Relaxed structures from a DFT study of acetone adsorbed on bare Cu2O(111)

They can include metastable forms and reference structures, such as a clean host or a free molecule. Learned potentials proposed many of the starting structures, and made any amorphous part.

A slab (C3Cu64H6O33), relaxed in r2SCAN+rVV10 with the first 48 atoms held:
106
Lattice="11.9648 0 0 -5.9824 10.3618 0 0 0 30" pbc="T T F"
O 3.5 1.739 5
O 9.482 1.739 5
O 0.509 6.92 5
O 6.491 6.92 5
Cu -1.04 2.603 5.627
Cu 4.942 2.603 5.627
Cu -4.031 7.784 5.627
Cu 1.951 7.784 5.627
Cu 3.378 0.077 5.687
Cu 9.361 0.077 5.687
Cu 2.124 2.662 5.716
Cu 8.107 2.662 5.716
Cu 0.387 5.258 5.687
Cu 6.369 5.258 5.687
Cu -0.867 7.843 5.716
Cu 5.116 7.843 5.716
O 0.505 3.472 6.111
O 6.487 3.472 6.111
O -2.486 8.653 6.111
O 3.496 8.653 6.111
Cu -2.011 4.684 6.224
Cu 3.971 4.684 6.224
Cu -5.002 9.865 6.224
Cu 0.98 9.865 6.224
O -0.15 0.395 7.472
O 5.833 0.395 7.472
O -3.141 5.576 7.472
O 2.841 5.576 7.472
Cu 0.05 3.676 7.914
Cu 6.032 3.676 7.914
Cu -2.941 8.857 7.914
Cu 3.041 8.857 7.914
Cu 1.334 1.229 8.211
Cu 4.325 1.218 8.158
Cu 7.316 1.229 8.211
Cu 10.307 1.218 8.158
Cu -1.658 6.41 8.211
Cu 1.334 6.399 8.158
Cu 4.325 6.41 8.211
Cu 7.316 6.399 8.158
Cu 2.772 3.872 8.253
Cu 8.754 3.872 8.253
Cu -0.219 9.053 8.253
Cu 5.763 9.053 8.253
O 2.842 2.11 8.836
O 8.824 2.11 8.836
O -0.149 7.291 8.836
O 5.833 7.291 8.836
O -0.329 3.702 9.728
O 5.763 3.901 9.741
O -3.169 9.091 9.741
O 2.768 8.916 9.751
Cu -1.747 4.74 10.312
Cu 4.181 4.673 10.326
Cu 1.301 9.915 10.29
Cu 5.817 2.19 10.446
Cu 1.171 4.518 10.441
Cu 7.265 4.783 10.375
Cu 2.701 7.179 10.397
Cu -3.158 7.378 10.447
Cu -1.674 9.983 10.384
Cu -0.265 1.997 10.45
Cu 4.266 9.749 10.459
Cu -4.684 9.869 10.47
Cu 8.75 1.832 10.66
Cu 2.886 2.128 10.666
Cu -0.209 7.026 10.664
Cu 5.936 7.274 10.67
O 5.826 0.454 11.05
O 2.634 5.448 11.053
O -3.205 5.642 11.056
O 11.718 0.28 11.155
O 8.629 1.45 12.482
O 2.956 2.18 12.506
Cu 8.992 4.409 12.47
O -0.271 6.677 12.493
O 6.071 7.247 12.514
Cu 0.138 9.58 12.455
Cu 3.667 5.463 12.638
Cu 1.207 2.746 12.738
Cu 3.034 0.346 12.761
Cu -4.344 8.219 12.78
Cu 7.317 2.687 12.881
Cu 4.514 3.106 12.867
Cu -0.461 4.883 12.893
Cu 6.061 5.452 12.947
Cu 4.358 7.807 12.916
Cu -1.58 7.92 12.874
Cu 2.629 10.011 12.893
Cu 0.017 0.079 12.967
Cu 10.148 2.371 12.976
Cu 1.291 7.542 12.97
O -2.868 9.036 13.446
O -0.346 3.209 13.571
O 6.048 3.763 13.57
O 2.777 8.348 13.591
O 6.046 9.964 14.762
H 2.35 1.088 15.099
H 0.886 2.041 15.306
C 1.479 1.238 15.756
C -5.281 10.337 15.756
H 1.83 1.515 16.748
H 6.082 8.583 16.812
C -5.269 9.468 16.962
H -4.235 9.177 17.17
H -5.613 10.032 17.833

A slab (C3Cu64H6O33), relaxed in r2SCAN+rVV10 with the first 48 atoms held:
106
Lattice="11.9648 0 0 -5.9824 10.3618 0 0 0 30" pbc="T T F"
O 3.5 1.739 5
O 9.482 1.739 5
O 0.509 6.92 5
O 6.491 6.92 5
Cu -1.04 2.603 5.627
Cu 4.942 2.603 5.627
Cu -4.031 7.784 5.627
Cu 1.951 7.784 5.627
Cu 3.378 0.077 5.687
Cu 9.361 0.077 5.687
Cu 2.124 2.662 5.716
Cu 8.107 2.662 5.716
Cu 0.387 5.258 5.687
Cu 6.369 5.258 5.687
Cu -0.867 7.843 5.716
Cu 5.116 7.843 5.716
O 0.505 3.472 6.111
O 6.487 3.472 6.111
O -2.486 8.653 6.111
O 3.496 8.653 6.111
Cu -2.011 4.684 6.224
Cu 3.971 4.684 6.224
Cu -5.002 9.865 6.224
Cu 0.98 9.865 6.224
O -0.15 0.395 7.472
O 5.833 0.395 7.472
O -3.141 5.576 7.472
O 2.841 5.576 7.472
Cu 0.05 3.676 7.914
Cu 6.032 3.676 7.914
Cu -2.941 8.857 7.914
Cu 3.041 8.857 7.914
Cu 1.334 1.229 8.211
Cu 4.325 1.218 8.158
Cu 7.316 1.229 8.211
Cu 10.307 1.218 8.158
Cu -1.658 6.41 8.211
Cu 1.334 6.399 8.158
Cu 4.325 6.41 8.211
Cu 7.316 6.399 8.158
Cu 2.772 3.872 8.253
Cu 8.754 3.872 8.253
Cu -0.219 9.053 8.253
Cu 5.763 9.053 8.253
O 2.842 2.11 8.836
O 8.824 2.11 8.836
O -0.149 7.291 8.836
O 5.833 7.291 8.836
O 5.807 3.909 9.741
O 2.659 8.884 9.728
O -3.213 9.083 9.74
O -0.228 3.736 9.75
Cu -1.694 4.735 10.291
Cu -4.795 9.856 10.327
Cu 1.241 9.921 10.313
Cu -0.293 1.999 10.397
Cu 5.814 2.197 10.449
Cu 7.299 4.804 10.386
Cu 2.726 7.178 10.449
Cu -3.159 7.373 10.446
Cu 4.159 9.7 10.44
Cu -1.711 9.965 10.375
Cu 1.272 4.569 10.452
Cu 4.293 4.687 10.468
Cu 8.758 1.846 10.664
Cu 2.942 2.093 10.67
Cu -0.227 7.013 10.66
Cu 5.872 7.309 10.667
O 11.604 0.268 11.052
O 5.765 0.462 11.058
O 2.746 5.458 11.147
O -3.15 5.638 11.052
O 8.691 1.498 12.494
O 3.07 2.067 12.515
Cu 9.104 4.399 12.455
O -0.351 6.63 12.481
O 5.939 7.364 12.507
Cu 0.011 9.59 12.471
Cu 0.668 0.28 12.64
Cu 4.191 7.933 12.738
Cu 4.614 3.047 12.786
Cu 6.018 5.532 12.767
Cu 3.062 0.271 12.947
Cu 1.357 2.625 12.916
Cu 7.382 2.741 12.871
Cu -0.369 4.829 12.892
Cu -1.663 7.867 12.88
Cu -4.467 8.287 12.869
Cu 2.521 10.066 12.894
Cu 10.254 2.361 12.971
Cu 2.938 5.244 12.963
Cu 1.167 7.551 12.976
O 6.095 3.858 13.445
O -0.225 3.166 13.592
O 2.637 8.392 13.572
O -2.932 8.944 13.57
O 2.874 4.811 14.768
H 5.199 6.159 15.109
H 3.819 7.233 15.294
C 3.454 5.21 15.786
C 4.346 6.393 15.763
H 4.71 6.665 16.751
H 2.571 3.628 16.914
C 3.258 4.458 17.055
H 4.229 4.092 17.4
H 2.89 5.134 17.83

A slab (C3Cu64H6O33), relaxed in r2SCAN+rVV10 with the first 48 atoms held:
106
Lattice="11.9648 0 0 -5.9824 10.3618 0 0 0 30" pbc="T T F"
O 3.5 1.739 5
O 9.482 1.739 5
O 0.509 6.92 5
O 6.491 6.92 5
Cu -1.04 2.603 5.627
Cu 4.942 2.603 5.627
Cu -4.031 7.784 5.627
Cu 1.951 7.784 5.627
Cu 3.378 0.077 5.687
Cu 9.361 0.077 5.687
Cu 2.124 2.662 5.716
Cu 8.107 2.662 5.716
Cu 0.387 5.258 5.687
Cu 6.369 5.258 5.687
Cu -0.867 7.843 5.716
Cu 5.116 7.843 5.716
O 0.505 3.472 6.111
O 6.487 3.472 6.111
O -2.486 8.653 6.111
O 3.496 8.653 6.111
Cu -2.011 4.684 6.224
Cu 3.971 4.684 6.224
Cu -5.002 9.865 6.224
Cu 0.98 9.865 6.224
O -0.15 0.395 7.472
O 5.833 0.395 7.472
O -3.141 5.576 7.472
O 2.841 5.576 7.472
Cu 0.05 3.676 7.914
Cu 6.032 3.676 7.914
Cu -2.941 8.857 7.914
Cu 3.041 8.857 7.914
Cu 1.334 1.229 8.211
Cu 4.325 1.218 8.158
Cu 7.316 1.229 8.211
Cu 10.307 1.218 8.158
Cu -1.658 6.41 8.211
Cu 1.334 6.399 8.158
Cu 4.325 6.41 8.211
Cu 7.316 6.399 8.158
Cu 2.772 3.872 8.253
Cu 8.754 3.872 8.253
Cu -0.219 9.053 8.253
Cu 5.763 9.053 8.253
O 2.842 2.11 8.836
O 8.824 2.11 8.836
O -0.149 7.291 8.836
O 5.833 7.291 8.836
O 5.715 3.897 9.735
O -3.255 8.929 9.745
O 2.674 9.084 9.722
O -0.167 3.704 9.752
Cu 1.28 4.726 10.306
Cu 7.306 4.673 10.308
Cu -1.764 9.909 10.276
Cu 5.692 2.19 10.446
Cu 4.231 4.792 10.383
Cu -3.163 7.194 10.39
Cu 2.702 7.378 10.441
Cu 4.197 9.853 10.45
Cu 1.205 9.992 10.393
Cu -0.202 1.992 10.456
Cu -1.651 4.54 10.457
Cu -4.742 9.766 10.456
Cu 2.801 1.839 10.662
Cu 8.678 2.127 10.662
Cu -0.2 7.032 10.665
Cu 5.628 7.262 10.663
O -3.121 5.464 11.044
O 11.719 0.27 11.145
O 5.667 0.456 11.053
O 2.732 5.644 11.054
O 2.862 1.455 12.486
O 8.537 2.19 12.498
Cu 2.506 4.417 12.473
O -0.194 6.689 12.496
O 5.419 7.245 12.503
Cu -0.614 9.585 12.456
Cu 7.811 5.462 12.627
Cu 8.461 0.358 12.764
Cu 10.283 2.759 12.751
Cu 3.882 8.231 12.78
Cu 4.175 2.69 12.891
Cu 6.978 3.108 12.867
Cu -0.007 4.895 12.897
Cu 5.423 5.452 12.947
Cu 7.13 7.808 12.912
Cu 1.116 7.932 12.876
Cu -3.105 10.013 12.89
Cu 11.55 0.062 12.964
Cu 1.344 2.378 12.973
Cu -1.761 7.547 12.966
O 2.407 9.048 13.446
O -0.124 3.22 13.573
O 5.447 3.765 13.577
O -3.25 8.348 13.584
O 5.661 10.009 14.771
H 9.283 0.918 15.111
H 10.622 2.044 15.294
C 11.065 0.04 15.793
C 10.126 1.186 15.765
H 9.753 1.45 16.752
H 6.051 8.879 16.932
C 5.335 9.684 17.071
H 4.387 9.289 17.447
H 11.676 0.029 17.824

A slab (C3Cu64H6O33), relaxed in r2SCAN+rVV10 with the first 48 atoms held:
106
Lattice="11.9648 0 0 -5.9824 10.3618 0 0 0 30" pbc="T T F"
O 3.5 1.739 5
O 9.482 1.739 5
O 0.509 6.92 5
O 6.491 6.92 5
Cu -1.04 2.603 5.627
Cu 4.942 2.603 5.627
Cu -4.031 7.784 5.627
Cu 1.951 7.784 5.627
Cu 3.378 0.077 5.687
Cu 9.361 0.077 5.687
Cu 2.124 2.662 5.716
Cu 8.107 2.662 5.716
Cu 0.387 5.258 5.687
Cu 6.369 5.258 5.687
Cu -0.867 7.843 5.716
Cu 5.116 7.843 5.716
O 0.505 3.472 6.111
O 6.487 3.472 6.111
O -2.486 8.653 6.111
O 3.496 8.653 6.111
Cu -2.011 4.684 6.224
Cu 3.971 4.684 6.224
Cu -5.002 9.865 6.224
Cu 0.98 9.865 6.224
O -0.15 0.395 7.472
O 5.833 0.395 7.472
O -3.141 5.576 7.472
O 2.841 5.576 7.472
Cu 0.05 3.676 7.914
Cu 6.032 3.676 7.914
Cu -2.941 8.857 7.914
Cu 3.041 8.857 7.914
Cu 1.334 1.229 8.211
Cu 4.325 1.218 8.158
Cu 7.316 1.229 8.211
Cu 10.307 1.218 8.158
Cu -1.658 6.41 8.211
Cu 1.334 6.399 8.158
Cu 4.325 6.41 8.211
Cu 7.316 6.399 8.158
Cu 2.772 3.872 8.253
Cu 8.754 3.872 8.253
Cu -0.219 9.053 8.253
Cu 5.763 9.053 8.253
O 2.842 2.11 8.836
O 8.824 2.11 8.836
O -0.149 7.291 8.836
O 5.833 7.291 8.836
O 5.714 3.899 9.735
O -3.255 8.929 9.745
O 2.673 9.086 9.721
O -0.167 3.704 9.752
Cu 1.28 4.727 10.306
Cu 7.306 4.673 10.307
Cu -1.765 9.909 10.276
Cu 5.69 2.192 10.446
Cu 4.23 4.793 10.383
Cu -3.163 7.194 10.39
Cu 2.701 7.379 10.44
Cu 1.204 9.993 10.392
Cu -0.202 1.991 10.457
Cu -1.651 4.539 10.457
Cu -4.742 9.766 10.455
Cu 4.197 9.853 10.45
Cu 2.801 1.84 10.662
Cu 8.675 2.13 10.662
Cu -0.202 7.033 10.664
Cu 5.627 7.263 10.663
O -3.121 5.464 11.044
O 11.718 0.269 11.146
O 5.665 0.458 11.052
O 2.731 5.646 11.053
O 2.862 1.457 12.486
O 8.533 2.195 12.498
Cu 2.506 4.421 12.474
O -0.197 6.692 12.496
O 5.417 7.249 12.503
Cu -0.616 9.589 12.458
Cu 7.808 5.468 12.625
Cu 10.28 2.766 12.74
Cu 8.451 0.362 12.756
Cu 3.881 8.236 12.778
Cu 4.174 2.693 12.893
Cu 6.973 3.114 12.867
Cu -0.008 4.898 12.894
Cu 5.421 5.456 12.949
Cu 7.128 7.813 12.914
Cu 1.114 7.935 12.874
Cu -3.107 10.016 12.893
Cu 11.566 0.063 12.966
Cu 1.343 2.381 12.969
Cu -1.763 7.551 12.967
O 2.404 9.052 13.44
O -0.126 3.222 13.566
O 5.443 3.77 13.58
O -3.252 8.351 13.587
O 5.674 10.028 14.777
H 9.267 0.886 15.064
H 10.571 2.047 15.266
C 10.09 1.18 15.733
C 11.057 0.059 15.787
H 9.689 1.439 16.71
H 6.072 8.941 16.957
C 5.333 9.729 17.077
H 4.392 9.314 17.45
H 11.648 0.094 17.823

A slab (C3Cu64H6O33), relaxed in r2SCAN+rVV10 with the first 48 atoms held:
106
Lattice="11.9648 0 0 -5.9824 10.3618 0 0 0 30" pbc="T T F"
O 3.5 1.739 5
O 9.482 1.739 5
O 0.509 6.92 5
O 6.491 6.92 5
Cu -1.04 2.603 5.627
Cu 4.942 2.603 5.627
Cu -4.031 7.784 5.627
Cu 1.951 7.784 5.627
Cu 3.378 0.077 5.687
Cu 9.361 0.077 5.687
Cu 2.124 2.662 5.716
Cu 8.107 2.662 5.716
Cu 0.387 5.258 5.687
Cu 6.369 5.258 5.687
Cu -0.867 7.843 5.716
Cu 5.116 7.843 5.716
O 0.505 3.472 6.111
O 6.487 3.472 6.111
O -2.486 8.653 6.111
O 3.496 8.653 6.111
Cu -2.011 4.684 6.224
Cu 3.971 4.684 6.224
Cu -5.002 9.865 6.224
Cu 0.98 9.865 6.224
O -0.15 0.395 7.472
O 5.833 0.395 7.472
O -3.141 5.576 7.472
O 2.841 5.576 7.472
Cu 0.05 3.676 7.914
Cu 6.032 3.676 7.914
Cu -2.941 8.857 7.914
Cu 3.041 8.857 7.914
Cu 1.334 1.229 8.211
Cu 4.325 1.218 8.158
Cu 7.316 1.229 8.211
Cu 10.307 1.218 8.158
Cu -1.658 6.41 8.211
Cu 1.334 6.399 8.158
Cu 4.325 6.41 8.211
Cu 7.316 6.399 8.158
Cu 2.772 3.872 8.253
Cu 8.754 3.872 8.253
Cu -0.219 9.053 8.253
Cu 5.763 9.053 8.253
O 2.842 2.11 8.836
O 8.824 2.11 8.836
O -0.149 7.291 8.836
O 5.833 7.291 8.836
O 5.808 3.907 9.742
O 2.659 8.883 9.728
O -3.214 9.082 9.74
O -0.228 3.735 9.75
Cu -1.694 4.735 10.29
Cu -4.795 9.855 10.327
Cu 1.24 9.92 10.313
Cu -0.293 1.998 10.397
Cu 5.814 2.195 10.449
Cu 7.299 4.803 10.386
Cu 2.726 7.178 10.449
Cu -3.16 7.371 10.446
Cu 4.159 9.699 10.44
Cu -1.712 9.963 10.375
Cu 1.272 4.569 10.451
Cu 4.293 4.686 10.468
Cu 8.758 1.844 10.664
Cu 2.941 2.09 10.67
Cu -0.228 7.012 10.66
Cu 5.87 7.307 10.667
O 11.604 0.267 11.052
O 5.765 0.46 11.058
O 2.746 5.457 11.145
O -3.15 5.636 11.053
O 8.691 1.492 12.493
O 3.069 2.062 12.515
Cu 9.103 4.392 12.451
O -0.353 6.627 12.481
O 5.936 7.36 12.507
Cu 0.011 9.585 12.469
Cu 0.665 0.276 12.641
Cu 4.189 7.927 12.746
Cu 4.612 3.042 12.785
Cu 6.016 5.527 12.765
Cu 3.06 0.267 12.947
Cu 1.355 2.62 12.916
Cu 7.381 2.735 12.869
Cu -0.371 4.825 12.892
Cu -1.665 7.864 12.88
Cu -4.47 8.283 12.869
Cu 2.52 10.06 12.896
Cu 10.254 2.355 12.972
Cu 2.933 5.237 12.962
Cu 1.166 7.547 12.977
O 6.095 3.853 13.442
O -0.226 3.162 13.592
O 2.635 8.387 13.577
O -2.935 8.939 13.569
O 2.859 4.796 14.763
H 5.202 6.107 15.12
H 3.838 7.202 15.301
C 3.439 5.184 15.786
C 4.349 6.354 15.77
H 4.713 6.618 16.761
H 2.528 3.609 16.901
C 3.22 4.433 17.052
H 4.184 4.059 17.412
H 2.846 5.113 17.822

A slab (C3Cu64H6O33), relaxed in r2SCAN+rVV10 with the first 48 atoms held:
106
Lattice="11.9648 0 0 -5.9824 10.3618 0 0 0 30" pbc="T T F"
O 3.5 1.739 5
O 9.482 1.739 5
O 0.509 6.92 5
O 6.491 6.92 5
Cu -1.04 2.603 5.627
Cu 4.942 2.603 5.627
Cu -4.031 7.784 5.627
Cu 1.951 7.784 5.627
Cu 3.378 0.077 5.687
Cu 9.361 0.077 5.687
Cu 2.124 2.662 5.716
Cu 8.107 2.662 5.716
Cu 0.387 5.258 5.687
Cu 6.369 5.258 5.687
Cu -0.867 7.843 5.716
Cu 5.116 7.843 5.716
O 0.505 3.472 6.111
O 6.487 3.472 6.111
O -2.486 8.653 6.111
O 3.496 8.653 6.111
Cu -2.011 4.684 6.224
Cu 3.971 4.684 6.224
Cu -5.002 9.865 6.224
Cu 0.98 9.865 6.224
O -0.15 0.395 7.472
O 5.833 0.395 7.472
O -3.141 5.576 7.472
O 2.841 5.576 7.472
Cu 0.05 3.676 7.914
Cu 6.032 3.676 7.914
Cu -2.941 8.857 7.914
Cu 3.041 8.857 7.914
Cu 1.334 1.229 8.211
Cu 4.325 1.218 8.158
Cu 7.316 1.229 8.211
Cu 10.307 1.218 8.158
Cu -1.658 6.41 8.211
Cu 1.334 6.399 8.158
Cu 4.325 6.41 8.211
Cu 7.316 6.399 8.158
Cu 2.772 3.872 8.253
Cu 8.754 3.872 8.253
Cu -0.219 9.053 8.253
Cu 5.763 9.053 8.253
O 2.842 2.11 8.836
O 8.824 2.11 8.836
O -0.149 7.291 8.836
O 5.833 7.291 8.836
O -0.332 3.702 9.728
O 5.76 3.901 9.74
O -3.165 9.088 9.742
O 2.764 8.918 9.75
Cu -1.751 4.739 10.313
Cu 4.178 4.675 10.328
Cu 1.298 9.917 10.29
Cu -0.264 1.996 10.45
Cu 5.814 2.191 10.446
Cu 1.167 4.519 10.439
Cu 7.262 4.782 10.376
Cu 2.698 7.181 10.396
Cu -3.159 7.375 10.448
Cu -1.674 9.984 10.385
Cu 4.264 9.75 10.453
Cu -4.679 9.867 10.469
Cu 8.746 1.833 10.66
Cu 2.878 2.127 10.667
Cu -0.213 7.025 10.664
Cu 5.933 7.273 10.67
O 11.721 0.276 11.148
O 5.824 0.456 11.053
O 2.63 5.45 11.05
O -3.209 5.641 11.058
O 8.622 1.451 12.481
O 2.943 2.18 12.506
Cu 8.989 4.408 12.471
O -0.278 6.673 12.493
O 6.061 7.248 12.515
Cu 0.132 9.573 12.451
Cu 3.655 5.462 12.64
Cu 1.197 2.747 12.749
Cu 3.026 0.346 12.758
Cu -4.359 8.227 12.784
Cu 7.309 2.688 12.878
Cu 4.502 3.105 12.866
Cu -0.469 4.881 12.899
Cu 6.05 5.452 12.945
Cu 4.348 7.806 12.917
Cu -1.588 7.916 12.869
Cu 2.623 10.01 12.892
Cu 11.906 0.064 12.966
Cu 10.14 2.369 12.981
Cu 1.284 7.538 12.972
O -2.875 9.035 13.44
O -0.356 3.208 13.581
O 6.037 3.762 13.566
O 2.767 8.348 13.593
O 5.85 10.002 14.772
H 2.269 0.856 15.111
H 0.947 2.005 15.282
C 0.472 0.008 15.787
C 1.426 1.142 15.758
H 1.801 1.402 16.746
H 5.499 8.833 16.917
C 6.219 9.634 17.059
H -4.794 9.232 17.418
H 5.871 10.331 17.826

A slab (C3Cu64H6O33), relaxed in r2SCAN+rVV10 with the first 48 atoms held:
106
Lattice="11.9648 0 0 -5.9824 10.3618 0 0 0 30" pbc="T T F"
O 3.5 1.739 5
O 9.482 1.739 5
O 0.509 6.92 5
O 6.491 6.92 5
Cu -1.04 2.603 5.627
Cu 4.942 2.603 5.627
Cu -4.031 7.784 5.627
Cu 1.951 7.784 5.627
Cu 3.378 0.077 5.687
Cu 9.361 0.077 5.687
Cu 2.124 2.662 5.716
Cu 8.107 2.662 5.716
Cu 0.387 5.258 5.687
Cu 6.369 5.258 5.687
Cu -0.867 7.843 5.716
Cu 5.116 7.843 5.716
O 0.505 3.472 6.111
O 6.487 3.472 6.111
O -2.486 8.653 6.111
O 3.496 8.653 6.111
Cu -2.011 4.684 6.224
Cu 3.971 4.684 6.224
Cu -5.002 9.865 6.224
Cu 0.98 9.865 6.224
O -0.15 0.395 7.472
O 5.833 0.395 7.472
O -3.141 5.576 7.472
O 2.841 5.576 7.472
Cu 0.05 3.676 7.914
Cu 6.032 3.676 7.914
Cu -2.941 8.857 7.914
Cu 3.041 8.857 7.914
Cu 1.334 1.229 8.211
Cu 4.325 1.218 8.158
Cu 7.316 1.229 8.211
Cu 10.307 1.218 8.158
Cu -1.658 6.41 8.211
Cu 1.334 6.399 8.158
Cu 4.325 6.41 8.211
Cu 7.316 6.399 8.158
Cu 2.772 3.872 8.253
Cu 8.754 3.872 8.253
Cu -0.219 9.053 8.253
Cu 5.763 9.053 8.253
O 2.842 2.11 8.836
O 8.824 2.11 8.836
O -0.149 7.291 8.836
O 5.833 7.291 8.836
O 5.806 3.908 9.742
O 2.66 8.884 9.728
O -3.213 9.081 9.74
O -0.228 3.736 9.75
Cu -1.694 4.734 10.29
Cu -4.795 9.855 10.327
Cu 1.242 9.921 10.313
Cu -0.292 1.998 10.397
Cu 5.814 2.196 10.449
Cu 7.298 4.802 10.386
Cu 2.726 7.179 10.449
Cu -3.159 7.371 10.445
Cu 4.16 9.7 10.44
Cu -1.711 9.964 10.375
Cu 1.272 4.569 10.453
Cu 4.291 4.687 10.469
Cu 8.758 1.846 10.664
Cu 2.942 2.09 10.67
Cu -0.227 7.012 10.66
Cu 5.873 7.307 10.667
O 11.605 0.268 11.053
O 5.766 0.461 11.057
O 2.744 5.459 11.148
O -3.15 5.636 11.052
O 8.691 1.496 12.494
O 3.072 2.061 12.514
Cu 9.104 4.396 12.454
O -0.35 6.627 12.481
O 5.941 7.36 12.507
Cu 0.01 9.586 12.468
Cu 0.669 0.274 12.641
Cu 4.193 7.929 12.739
Cu 4.616 3.039 12.784
Cu 6.017 5.528 12.768
Cu 3.064 0.266 12.948
Cu 1.358 2.62 12.915
Cu 7.382 2.739 12.872
Cu -0.367 4.825 12.892
Cu -1.662 7.863 12.882
Cu -4.465 8.282 12.871
Cu 2.521 10.063 12.893
Cu 10.255 2.358 12.971
Cu 2.952 5.24 12.963
Cu 1.168 7.548 12.975
O 6.094 3.854 13.447
O -0.223 3.162 13.59
O 2.638 8.389 13.57
O -2.93 8.939 13.572
O 2.932 4.778 14.761
H 5.223 6.213 15.116
H 3.791 7.217 15.303
C 3.527 5.17 15.774
C 4.354 6.399 15.766
H 4.704 6.677 16.758
H 2.778 3.496 16.866
C 3.421 4.359 17.017
H 4.425 4.035 17.31
H 3.047 4.981 17.834

A slab (C3Cu64H6O33), relaxed in r2SCAN+rVV10 with the first 48 atoms held:
106
Lattice="11.9648 0 0 -5.9824 10.3618 0 0 0 30" pbc="T T F"
O 3.5 1.739 5
O 9.482 1.739 5
O 0.509 6.92 5
O 6.491 6.92 5
Cu -1.04 2.603 5.627
Cu 4.942 2.603 5.627
Cu -4.031 7.784 5.627
Cu 1.951 7.784 5.627
Cu 3.378 0.077 5.687
Cu 9.361 0.077 5.687
Cu 2.124 2.662 5.716
Cu 8.107 2.662 5.716
Cu 0.387 5.258 5.687
Cu 6.369 5.258 5.687
Cu -0.867 7.843 5.716
Cu 5.116 7.843 5.716
O 0.505 3.472 6.111
O 6.487 3.472 6.111
O -2.486 8.653 6.111
O 3.496 8.653 6.111
Cu -2.011 4.684 6.224
Cu 3.971 4.684 6.224
Cu -5.002 9.865 6.224
Cu 0.98 9.865 6.224
O -0.15 0.395 7.472
O 5.833 0.395 7.472
O -3.141 5.576 7.472
O 2.841 5.576 7.472
Cu 0.05 3.676 7.914
Cu 6.032 3.676 7.914
Cu -2.941 8.857 7.914
Cu 3.041 8.857 7.914
Cu 1.334 1.229 8.211
Cu 4.325 1.218 8.158
Cu 7.316 1.229 8.211
Cu 10.307 1.218 8.158
Cu -1.658 6.41 8.211
Cu 1.334 6.399 8.158
Cu 4.325 6.41 8.211
Cu 7.316 6.399 8.158
Cu 2.772 3.872 8.253
Cu 8.754 3.872 8.253
Cu -0.219 9.053 8.253
Cu 5.763 9.053 8.253
O 2.842 2.11 8.836
O 8.824 2.11 8.836
O -0.149 7.291 8.836
O 5.833 7.291 8.836
O -0.331 3.704 9.727
O 5.761 3.901 9.74
O -3.168 9.09 9.741
O 2.764 8.916 9.75
Cu -1.75 4.74 10.312
Cu 4.179 4.674 10.327
Cu 1.298 9.915 10.291
Cu -0.265 1.998 10.449
Cu 5.815 2.19 10.446
Cu 1.169 4.519 10.441
Cu 7.263 4.783 10.375
Cu 2.7 7.179 10.397
Cu -3.159 7.378 10.449
Cu -1.675 9.983 10.386
Cu 4.263 9.749 10.454
Cu -4.683 9.868 10.468
Cu 8.747 1.831 10.66
Cu 2.883 2.126 10.667
Cu -0.214 7.026 10.664
Cu 5.934 7.272 10.67
O 11.717 0.279 11.148
O 5.824 0.455 11.052
O 2.632 5.448 11.053
O -3.208 5.642 11.057
O 8.624 1.447 12.481
O 2.95 2.179 12.506
Cu 8.986 4.407 12.47
O -0.28 6.677 12.493
O 6.065 7.243 12.514
Cu 0.132 9.578 12.455
Cu 3.662 5.457 12.64
Cu 1.202 2.747 12.739
Cu 3.027 0.347 12.766
Cu -4.354 8.22 12.783
Cu 7.312 2.684 12.881
Cu 4.509 3.103 12.869
Cu -0.469 4.883 12.893
Cu 6.056 5.448 12.947
Cu 4.351 7.802 12.915
Cu -1.589 7.92 12.873
Cu 2.625 10.007 12.892
Cu -0.028 0.063 12.962
Cu 10.142 2.368 12.975
Cu 1.283 7.54 12.971
O -2.877 9.036 13.447
O -0.352 3.209 13.57
O 6.043 3.76 13.572
O 2.77 8.344 13.59
O 5.947 9.954 14.758
H 2.249 1.046 15.114
H 0.806 2.034 15.305
C 1.378 1.22 15.765
C -5.415 10.342 15.768
H 1.726 1.498 16.758
H 5.843 8.642 16.847
C -5.491 9.513 17.001
H -4.478 9.202 17.275
H 6.101 10.117 17.832
